Relaxed structures: F-43m AlAs(110) on R3m BaTiO3(11-20)

3 cells of AlAs(110) on 3 of BaTiO3(11-20), with [1-1-2] along [0001]; the film is strained by +0.1% and −0.2% in the plane and +0.1% along its normal. The learned potential PET-MAD placed the film on the substrate, for up to three pairs of terminations. DFT then relaxed up to 6 Å on each side of the interface, with the rest of the substrate held and the rest of the film rigid, and the same atoms of each slab alone.

The interface (27 Al, 27 As, 21 Ba, 63 O and 21 Ti atoms), relaxed in r2SCAN+rVV10:
159
Lattice="4.0169 5.6645 0 -7.9878 5.6645 0 0 0 50.4" pbc="T T F"
O -2.026 4.232 6.524
O 1.975 4.232 6.524
O -2.011 9.896 6.524
Ba -4.006 5.642 7.556
Ba -0.004 5.642 7.556
Ba 3.998 5.642 7.556
O -0.041 2.667 7.699
O -4.027 8.331 7.699
O -0.026 8.331 7.699
Ti -1.997 3.031 7.779
Ti 2.004 3.031 7.779
Ti -1.982 8.695 7.779
O -6.03 6.909 9.04
O -2.029 6.909 9.04
O 1.973 6.909 9.04
O -2.031 4.158 9.19
O 1.97 4.158 9.19
O -2.016 9.822 9.19
O -4.062 5.613 10.501
O -0.061 5.613 10.501
O 3.941 5.613 10.501
Ti -5.93 5.744 10.498
Ti -1.928 5.744 10.498
Ti 2.073 5.744 10.498
Ba 0.005 2.823 10.554
Ba -3.982 8.488 10.554
Ba 0.02 8.488 10.554
O -6.026 7.002 11.919
O -2.025 7.002 11.919
O 1.977 7.002 11.919
O -2.033 4.17 11.954
O 1.969 4.17 11.954
O -2.017 9.834 11.954
O -0.06 2.771 13.35
Ti -1.955 2.886 13.35
Ti 2.047 2.886 13.35
Ba -3.989 5.661 13.35
Ba 0.013 5.661 13.35
Ba 4.014 5.661 13.35
O -4.047 8.436 13.35
O -0.045 8.436 13.35
Ti -1.939 8.551 13.35
O -2.033 4.17 14.746
O 1.969 4.17 14.746
O -2.017 9.834 14.746
O -6.026 7.002 14.781
O -2.025 7.002 14.781
O 1.977 7.002 14.781
Ba 0.005 2.829 16.177
O -4.054 5.604 16.177
O -0.053 5.604 16.177
O 3.949 5.604 16.177
Ti -5.949 5.718 16.177
Ti -1.947 5.719 16.177
Ti 2.054 5.719 16.177
Ba -3.981 8.493 16.177
Ba 0.02 8.493 16.177
O -2.033 4.17 17.608
O 1.969 4.17 17.608
O -6.026 7.002 17.572
O -2.025 7.002 17.572
O 1.977 7.002 17.572
O -2.017 9.834 17.608
O -0.06 2.771 19.003
Ti -1.955 2.886 19.003
Ti 2.047 2.886 19.003
Ba -3.989 5.661 19.003
Ba 0.013 5.661 19.003
Ba 4.014 5.661 19.003
O -4.047 8.436 19.003
O -0.045 8.436 19.003
Ti -1.939 8.551 19.003
O -2.007 4.223 20.422
O 1.992 4.215 20.45
O -6.018 7.025 20.522
O -2.014 7.042 20.473
O 1.991 7.053 20.511
O -2.005 9.866 20.482
Ti -1.974 5.648 21.734
Ba -0.001 2.789 21.787
O -0.019 5.628 21.848
Ti -6.014 5.651 21.815
Ti 1.971 5.681 21.804
Ba -3.987 8.468 21.796
Ba 0.014 8.462 21.797
O -4.009 5.608 21.876
O 3.974 5.611 21.92
O -1.97 4.158 23.231
O 1.911 4.208 23.305
O -1.973 7.003 23.327
O -6.034 6.973 23.407
O 1.953 6.963 23.428
O -2.038 9.902 23.464
Ti -1.943 2.901 24.521
Ti 2.014 2.862 24.492
Ti -1.885 8.359 24.545
Ba -3.917 5.63 24.572
O -4.119 8.467 24.621
O -0.02 8.47 24.646
O -0.072 2.654 24.662
Ba 3.966 5.594 24.661
Ba 0 5.597 24.885
O -1.933 4.197 25.962
O 1.86 3.845 26.168
O -2.204 7.565 26.215
Al -2.475 4.004 27.605
As 1.116 7.25 27.558
Al -3.261 7.587 27.597
As -4.465 5.455 27.671
As -5.177 9.336 27.703
Al 2.946 6.021 28.36
As -0.89 4.512 29.532
Al 1.194 3.22 29.646
Al -0.145 6.846 29.631
As -2.143 8.293 29.68
Al -5.45 4.975 29.762
As -7.346 6.516 29.895
As 2.537 3.623 31.675
Al -2.097 4.052 31.652
As -4.102 5.465 31.733
As 1.162 7.369 31.669
Al -3.456 7.829 31.69
Al 3.165 5.989 31.766
As 0.524 0.766 33.704
Al 1.2 3.125 33.705
As -0.799 4.542 33.704
Al -5.465 5.013 33.705
Al -0.124 6.901 33.705
As -2.123 8.318 33.704
As 2.533 3.598 35.71
Al -2.132 4.069 35.711
As -4.131 5.486 35.71
Al 3.208 5.957 35.711
As 1.209 7.374 35.71
Al -3.456 7.846 35.711
As 0.524 0.766 37.716
Al 1.2 3.125 37.717
As -0.799 4.542 37.716
Al -5.465 5.013 37.717
Al -0.124 6.901 37.717
As -2.123 8.318 37.716
As 2.506 3.588 39.74
Al -2.148 4.063 39.699
As -4.158 5.477 39.74
Al 3.193 5.952 39.699
As 1.183 7.365 39.74
Al -3.471 7.84 39.699
As 0.534 0.764 41.702
As -0.79 4.54 41.702
As -2.114 8.316 41.702
Al 1.216 3.125 41.818
Al -5.448 5.013 41.818
Al -0.108 6.902 41.818
Al -2.539 3.927 43.259
Al 2.801 5.815 43.259
Al -3.863 7.703 43.259
As 2.374 3.541 43.941
As -4.29 5.429 43.941
As 1.051 7.318 43.941

The strained slab of F-43m AlAs(110) alone (27 Al and 27 As atoms), relaxed in r2SCAN+rVV10:
54
Lattice="4.0169 5.6645 0 -7.9878 5.6645 0 0 0 30.24" pbc="T T F"
As 2.348 3.536 6.885
As -4.316 5.425 6.885
As 1.024 7.312 6.886
Al -2.555 3.922 7.562
Al 2.786 5.81 7.562
Al -3.878 7.699 7.562
Al 1.191 3.125 9.016
Al -5.473 5.014 9.016
Al -0.132 6.902 9.016
As 0.51 0.764 9.122
As -0.814 4.54 9.122
As -2.137 8.317 9.122
As 2.484 3.583 11.086
Al -2.167 4.06 11.129
As -4.18 5.471 11.086
Al 3.173 5.948 11.129
As 1.16 7.36 11.086
Al -3.491 7.836 11.129
As 0.5 0.76 13.113
Al 1.175 3.119 13.114
As -0.823 4.536 13.113
Al -5.489 5.007 13.114
Al -0.148 6.895 13.114
As -2.147 8.312 13.113
As 2.509 3.592 15.119
Al -2.157 4.063 15.12
As -4.156 5.48 15.119
Al 3.184 5.951 15.12
As 1.185 7.368 15.119
Al -3.48 7.84 15.12
As 0.5 0.76 17.125
Al 1.175 3.119 17.126
As -0.823 4.536 17.125
Al -5.489 5.007 17.126
Al -0.148 6.895 17.126
As -2.147 8.312 17.125
As 2.482 3.582 19.149
Al -2.172 4.057 19.108
As -4.182 5.471 19.149
Al 3.169 5.946 19.108
As 1.159 7.359 19.149
Al -3.495 7.834 19.108
As 0.51 0.758 21.11
As -0.814 4.534 21.11
As -2.138 8.311 21.11
Al 1.192 3.119 21.226
Al -5.472 5.008 21.226
Al -0.132 6.896 21.226
Al -2.563 3.921 22.668
Al 2.777 5.809 22.668
Al -3.887 7.697 22.668
As 2.35 3.535 23.35
As -4.314 5.424 23.35
As 1.026 7.312 23.35
